Relaxed surfaces of Zr2NiFe3 (P-43m)

Miller indices refer to the conventional cell with roughly a = 7.1 Å. A slab's termination, or an adsorbate's site, needn't be the most stable one. Unless it was free, the lattice is the bulk crystal's, which may come from another functional.

A (100) slab (24 Fe, 8 Ni and 16 Zr atoms, net moment 43.8 μB), relaxed in r2SCAN:
48
Lattice="7.057 0 0 0 7.057 0 0 0 29.1139" pbc="T T F"
Zr 0 3.528 7.7
Fe 2.591 2.732 8.456
Fe 4.466 4.325 8.456
Ni 0.691 0.97 8.571
Ni 6.366 6.087 8.571
Zr 5.143 1.588 9.157
Zr 1.914 5.469 9.157
Fe 2.634 0.907 10.181
Fe 0.885 2.706 10.184
Fe 6.172 4.351 10.184
Fe 4.423 6.15 10.181
Zr 0 0 11.005
Zr 3.528 3.528 11.04
Fe 4.405 0.877 11.897
Fe 6.164 2.644 11.907
Fe 0.893 4.413 11.907
Fe 2.652 6.179 11.897
Zr 1.718 1.737 12.84
Zr 5.339 5.32 12.84
Ni 6.16 0.891 13.651
Fe 4.399 2.657 13.672
Fe 2.658 4.4 13.672
Ni 0.897 6.166 13.651
Zr 3.528 0 14.54
Zr 0 3.528 14.574
Fe 2.657 2.658 15.442
Fe 4.4 4.399 15.442
Ni 0.891 0.897 15.463
Ni 6.166 6.16 15.463
Zr 5.32 1.718 16.274
Zr 1.737 5.339 16.274
Fe 2.644 0.893 17.207
Fe 0.877 2.652 17.217
Fe 6.179 4.405 17.217
Fe 4.413 6.164 17.207
Zr 0 0 18.109
Zr 3.528 3.528 18.074
Fe 4.351 0.885 18.93
Fe 6.15 2.634 18.933
Fe 0.907 4.423 18.933
Fe 2.706 6.172 18.93
Zr 1.588 1.914 19.957
Zr 5.469 5.143 19.957
Ni 6.087 0.691 20.543
Ni 0.97 6.366 20.543
Fe 4.325 2.591 20.658
Fe 2.732 4.466 20.658
Zr 3.528 0 21.414

A (100) slab (24 Fe, 8 Ni and 16 Zr atoms, net moment 45 μB), relaxed in r2SCAN with the first 18 atoms held:
48
Lattice="7.057 0 0 0 7.057 0 0 0 28.2263" pbc="T T F"
Fe 4.4 0.888 11.9
Fe 6.169 2.657 11.9
Fe 0.888 4.4 11.9
Fe 2.657 6.169 11.9
Zr 1.73 1.73 12.827
Zr 5.327 5.327 12.827
Ni 6.156 0.901 13.656
Fe 4.4 2.657 13.669
Fe 2.657 4.4 13.669
Ni 0.901 6.156 13.656
Zr 3.528 0 14.557
Zr 0 3.528 14.557
Fe 2.657 2.657 15.445
Fe 4.4 4.4 15.445
Ni 0.901 0.901 15.458
Ni 6.156 6.156 15.458
Zr 5.327 1.73 16.287
Zr 1.73 5.327 16.287
Zr 3.528 0 7.626
Zr 0 3.528 7.626
Fe 2.645 2.645 8.422
Fe 4.412 4.412 8.422
Ni 0.882 0.882 8.458
Ni 6.175 6.175 8.458
Zr 5.305 1.752 9.269
Zr 1.752 5.305 9.269
Fe 2.653 0.883 10.153
Fe 0.883 2.653 10.153
Fe 6.174 4.404 10.153
Fe 4.404 6.174 10.153
Zr 0 0 11.036
Zr 3.528 3.528 11.051
Fe 2.65 0.888 17.228
Fe 0.888 2.65 17.228
Fe 6.169 4.407 17.228
Fe 4.407 6.169 17.228
Zr 0 0 18.115
Zr 3.528 3.528 18.067
Fe 4.366 0.905 18.952
Fe 6.152 2.691 18.952
Fe 0.905 4.366 18.952
Fe 2.691 6.152 18.952
Zr 1.755 1.755 19.944
Zr 5.302 5.302 19.944
Ni 6.226 0.831 20.462
Ni 0.831 6.226 20.462
Fe 4.388 2.669 20.637
Fe 2.669 4.388 20.637

A (110) slab (36 Fe, 12 Ni and 24 Zr atoms, net moment 67.1 μB), relaxed in r2SCAN with the first 24 atoms held:
72
Lattice="7.057 0 0 0 9.98 0 0 0 28.738" pbc="T T F"
Zr 3.528 0 12.49
Ni 6.156 1.274 12.49
Zr 1.73 2.447 12.49
Fe 6.169 3.758 12.49
Zr 3.528 4.99 12.49
Fe 6.169 6.222 12.49
Zr 1.73 7.534 12.49
Ni 6.156 8.706 12.49
Fe 4.4 2.507 13.741
Fe 0.888 4.99 13.722
Fe 4.4 7.473 13.741
Ni 0.901 0 13.764
Zr 5.327 0 14.937
Fe 2.657 1.251 14.997
Zr 0 2.495 14.985
Fe 2.657 3.739 14.973
Zr 5.327 4.99 15.034
Fe 2.657 6.241 14.973
Zr 0 7.485 14.985
Fe 2.657 8.729 14.997
Fe 0.888 0 16.248
Fe 4.4 2.483 16.229
Ni 0.901 4.99 16.206
Fe 4.4 7.497 16.229
Zr 3.512 0 7.546
Zr 3.822 4.99 7.483
Fe 6.149 1.252 7.644
Zr 1.724 2.672 7.559
Zr 1.724 7.308 7.559
Fe 6.149 8.728 7.644
Ni 6.223 3.742 7.825
Ni 6.223 6.238 7.825
Fe 0.924 0 8.632
Fe 4.338 2.472 8.686
Ni 1.04 4.99 8.678
Fe 4.338 7.508 8.686
Fe 2.645 1.245 9.966
Zr 0.015 2.459 10.016
Fe 2.682 3.734 9.986
Zr 5.323 4.99 10.049
Fe 2.682 6.246 9.986
Zr 0.015 7.521 10.016
Fe 2.645 8.735 9.966
Zr 5.304 0 10.05
Ni 0.912 0 11.234
Fe 0.917 4.99 11.244
Fe 4.387 2.496 11.254
Fe 4.387 7.484 11.254
Zr 3.518 0 17.458
Fe 6.169 1.236 17.492
Zr 1.698 2.555 17.493
Ni 6.171 3.71 17.512
Zr 3.538 4.99 17.463
Ni 6.171 6.27 17.512
Zr 1.698 7.425 17.493
Fe 6.169 8.744 17.492
Fe 0.893 0 18.697
Fe 4.413 2.484 18.732
Ni 0.889 4.99 18.731
Fe 4.413 7.496 18.732
Fe 2.691 3.744 19.935
Zr 5.319 4.99 19.912
Fe 2.691 6.236 19.935
Zr 5.243 0 20.03
Fe 2.662 1.266 19.97
Fe 2.662 8.714 19.97
Zr 0.094 2.49 20.132
Zr 0.094 7.49 20.132
Ni 0.795 0 20.993
Fe 4.459 2.528 21.102
Fe 0.945 4.99 21.115
Fe 4.459 7.452 21.102

A (111) slab (36 Fe, 12 Ni and 24 Zr atoms, net moment 70.1 μB), relaxed in r2SCAN with the first 24 atoms held:
72
Lattice="9.98 0 0 4.99 8.643 0 0 0 25.7058" pbc="T T F"
Fe 4.99 1.436 11.601
Ni 9.98 1.471 11.574
Fe 3.739 3.603 11.601
Fe 6.241 3.603 11.601
Fe 8.729 3.617 11.582
Fe 11.231 3.617 11.582
Fe 7.497 5.751 11.582
Fe 12.463 5.751 11.582
Ni 6.264 7.908 11.574
Fe 8.748 7.918 11.582
Fe 11.212 7.918 11.582
Ni 13.696 7.908 11.574
Zr 2.447 1.413 13.093
Zr 7.534 1.413 13.093
Zr 4.99 5.818 13.093
Zr 9.98 5.762 13.172
Fe 4.99 0.013 13.613
Fe 2.507 4.315 13.613
Fe 7.473 4.315 13.613
Ni 0 0 13.654
Zr 4.99 2.881 14.132
Zr 9.98 2.881 14.132
Zr 7.485 7.202 14.132
Zr 12.475 7.202 14.132
Fe 8.739 2.178 7.563
Fe 11.221 2.178 7.563
Fe 9.98 4.343 7.583
Fe 6.256 6.479 7.563
Fe 8.751 6.472 7.583
Fe 11.209 6.472 7.583
Fe 13.704 6.479 7.563
Fe 7.497 8.628 7.563
Fe 12.463 8.628 7.563
Ni 3.708 2.141 7.775
Ni 6.272 2.141 7.775
Ni 4.99 4.361 7.775
Zr 0 0 8.886
Zr 4.99 0.038 8.909
Zr 2.528 4.302 8.909
Zr 7.452 4.302 8.909
Fe 9.98 2.891 9.53
Fe 7.494 7.197 9.53
Fe 12.466 7.197 9.53
Ni 4.99 2.881 9.677
Zr 2.48 1.432 10.062
Zr 7.5 1.432 10.062
Zr 4.99 5.78 10.062
Zr 9.98 5.762 10.082
Ni 8.712 5.03 15.642
Ni 11.248 5.03 15.642
Ni 9.98 7.226 15.642
Fe 1.247 0.72 15.689
Fe 3.747 0.727 15.676
Fe 6.233 0.727 15.676
Fe 8.734 0.72 15.689
Fe 2.503 2.882 15.676
Fe 7.477 2.882 15.676
Fe 3.746 5.034 15.676
Fe 6.234 5.034 15.676
Fe 4.99 7.204 15.689
Zr 9.98 2.963 17.11
Zr 7.556 7.162 17.11
Zr 12.404 7.162 17.11
Zr 4.99 2.881 17.203
Fe 2.516 1.453 17.706
Fe 7.464 1.453 17.706
Fe 4.99 5.737 17.706
Ni 9.98 5.762 17.653
Zr 0 0 18.134
Zr 7.543 4.355 18.17
Zr 12.417 4.355 18.17
Zr 9.98 8.576 18.17

A (211) slab (48 Fe, 16 Ni and 32 Zr atoms, net moment 93.6 μB), relaxed in r2SCAN with the first 36 atoms held:
96
Lattice="9.98 0 0 0 12.223 0 0 0 25.8575" pbc="T T F"
Zr 2.543 0.999 11.071
Zr 7.437 0.999 11.071
Fe 2.507 5.593 11.092
Fe 7.473 5.593 11.092
Zr 2.495 10.186 11.099
Zr 7.485 10.186 11.099
Fe 0 11.73 11.095
Ni 4.99 11.703 11.129
Ni 1.274 7.629 11.804
Fe 3.758 7.636 11.815
Fe 6.222 7.636 11.815
Ni 8.706 7.629 11.804
Zr 0 2.037 12.54
Zr 4.99 2.037 12.54
Fe 2.483 3.562 12.528
Fe 7.497 3.562 12.528
Zr 0 5.152 12.54
Ni 0 9.709 12.54
Zr 4.99 5.073 12.595
Fe 4.99 9.667 12.553
Fe 1.251 11.73 13.262
Fe 3.739 11.711 13.275
Fe 6.241 11.711 13.275
Fe 8.729 11.73 13.262
Fe 2.483 1.518 13.973
Fe 7.497 1.518 13.973
Zr 2.495 6.112 13.98
Zr 7.485 6.112 13.98
Ni 0 7.629 14.01
Fe 4.99 7.655 13.976
Zr 2.447 9.147 13.952
Zr 7.534 9.147 13.952
Fe 1.232 3.562 14.696
Ni 3.716 3.554 14.685
Ni 6.264 3.554 14.685
Fe 8.748 3.562 14.696
Fe 1.286 7.635 7.619
Fe 3.713 7.578 7.636
Fe 6.267 7.578 7.636
Fe 8.694 7.635 7.619
Zr 2.61 1.893 8.219
Zr 7.37 1.893 8.219
Zr 2.44 5.038 8.232
Zr 7.54 5.038 8.232
Fe 2.517 9.708 8.245
Fe 7.463 9.708 8.245
Fe 4.99 3.571 8.303
Ni 0 3.664 8.361
Fe 1.239 11.76 8.989
Fe 8.741 11.76 8.989
Ni 3.659 11.697 9.102
Ni 6.321 11.697 9.102
Zr 0 9.269 9.482
Zr 4.99 9.252 9.512
Fe 0 1.539 9.586
Ni 4.99 1.48 9.646
Zr 0 6.144 9.666
Zr 4.99 6.097 9.672
Fe 2.508 7.648 9.655
Fe 7.472 7.648 9.655
Fe 1.273 3.556 10.377
Fe 3.736 3.555 10.356
Fe 6.244 3.555 10.356
Fe 8.707 3.556 10.377
Zr 0 1.011 15.407
Zr 4.99 1.113 15.421
Fe 0 5.583 15.437
Ni 4.99 5.618 15.418
Zr 0 10.157 15.396
Zr 4.99 10.193 15.395
Fe 2.535 11.701 15.389
Fe 7.445 11.701 15.389
Fe 3.754 7.649 16.148
Fe 6.226 7.649 16.148
Fe 1.245 7.62 16.164
Fe 8.735 7.62 16.164
Zr 2.563 5.023 16.757
Zr 7.417 5.023 16.757
Fe 0 3.619 16.89
Ni 4.99 3.587 16.876
Fe 2.513 9.647 16.869
Fe 7.467 9.647 16.869
Zr 2.481 1.935 17.033
Zr 7.499 1.935 17.033
Ni 1.206 11.633 17.4
Ni 8.774 11.633 17.4
Fe 3.768 11.689 17.529
Fe 6.212 11.689 17.529
Ni 0 1.442 17.89
Fe 4.99 1.547 18.15
Zr 0 6.077 18.2
Zr 4.99 6.077 18.205
Fe 2.514 7.525 18.221
Fe 7.466 7.525 18.221
Zr 0 9.207 18.246
Zr 4.99 9.194 18.298

A (210) slab (48 Fe, 16 Ni and 32 Zr atoms, net moment 92 μB), relaxed in r2SCAN with the first 38 atoms held:
96
Lattice="7.057 0 0 0 15.7798 0 0 0 28.3973" pbc="T T F"
Zr 0 0 11.831
Zr 3.528 7.89 11.831
Fe 2.657 1.176 12.235
Fe 4.4 5.138 12.233
Fe 6.169 9.059 12.221
Ni 0.901 13.027 12.201
Zr 5.327 2.382 12.574
Zr 1.73 10.303 12.635
Fe 2.657 3.55 13.027
Fe 0.888 7.5 13
Ni 6.156 11.415 13.006
Fe 4.4 15.398 13.015
Zr 0 4.734 13.409
Zr 3.528 12.624 13.409
Fe 0.888 1.968 13.818
Fe 2.657 5.917 13.791
Fe 4.4 9.85 13.804
Ni 6.156 13.832 13.812
Zr 5.327 7.086 14.244
Zr 1.73 14.945 14.183
Fe 6.169 0.409 14.598
Fe 4.4 4.33 14.585
Fe 2.657 8.292 14.583
Ni 0.901 12.221 14.618
Zr 3.528 1.578 14.987
Zr 0 9.468 14.987
Fe 6.169 2.747 15.377
Ni 0.901 6.715 15.357
Fe 2.657 10.644 15.391
Fe 4.4 14.606 15.389
Zr 5.327 11.85 15.73
Zr 1.73 3.991 15.791
Fe 0.888 1.188 16.156
Ni 6.156 5.104 16.162
Fe 4.4 9.086 16.171
Fe 2.657 13.018 16.183
Zr 3.528 6.312 16.565
Zr 0 14.202 16.565
Fe 0.98 14.53 7.64
Ni 6.319 10.734 7.915
Zr 1.839 11.725 7.947
Fe 6.178 13.082 8.388
Ni 0.73 8.993 8.478
Zr 3.568 14.278 8.69
Zr 6.911 6.139 8.827
Fe 2.568 7.467 9.101
Fe 4.347 11.539 9.079
Fe 6.186 15.407 9.144
Ni 1.125 3.637 9.372
Zr 5.18 8.712 9.358
Zr 1.671 0.948 9.461
Fe 4.377 6.057 9.918
Fe 2.62 9.865 9.879
Fe 0.904 13.823 9.851
Ni 6.233 1.938 10.042
Zr 3.803 3.259 10.023
Zr 7.05 11.035 10.281
Fe 4.335 0.459 10.56
Fe 2.648 12.251 10.631
Ni 6.2 4.336 10.655
Fe 0.872 8.218 10.681
Zr 1.807 5.439 11.038
Zr 5.311 13.425 11.098
Fe 6.168 6.713 11.441
Fe 4.383 10.636 11.434
Fe 2.656 14.632 11.403
Ni 0.886 2.75 11.543
Fe 4.455 3.549 16.944
Fe 2.639 15.372 16.947
Ni 6.179 7.5 16.978
Fe 0.868 11.442 16.965
Zr 1.719 8.612 17.31
Zr 5.307 0.783 17.389
Fe 2.673 1.983 17.743
Fe 6.176 9.875 17.753
Fe 4.321 13.807 17.751
Ni 0.868 5.864 17.873
Zr 3.497 11.055 18.093
Zr 0.202 2.967 18.342
Ni 0.846 0.302 18.446
Fe 2.718 4.353 18.465
Fe 4.462 8.305 18.518
Fe 6.127 12.209 18.518
Zr 5.361 5.5 18.824
Zr 1.571 13.355 19.046
Ni 6.094 14.625 19.091
Fe 4.489 2.757 19.163
Fe 2.733 6.741 19.243
Fe 0.896 10.58 19.309
Zr 3.274 0.103 19.571
Zr 0.077 7.897 19.723
Fe 2.728 9.09 20.003
Fe 4.329 13.055 20.026
Zr 5.361 10.381 20.454
Fe 4.541 7.558 20.745
Fe 2.731 11.406 20.752
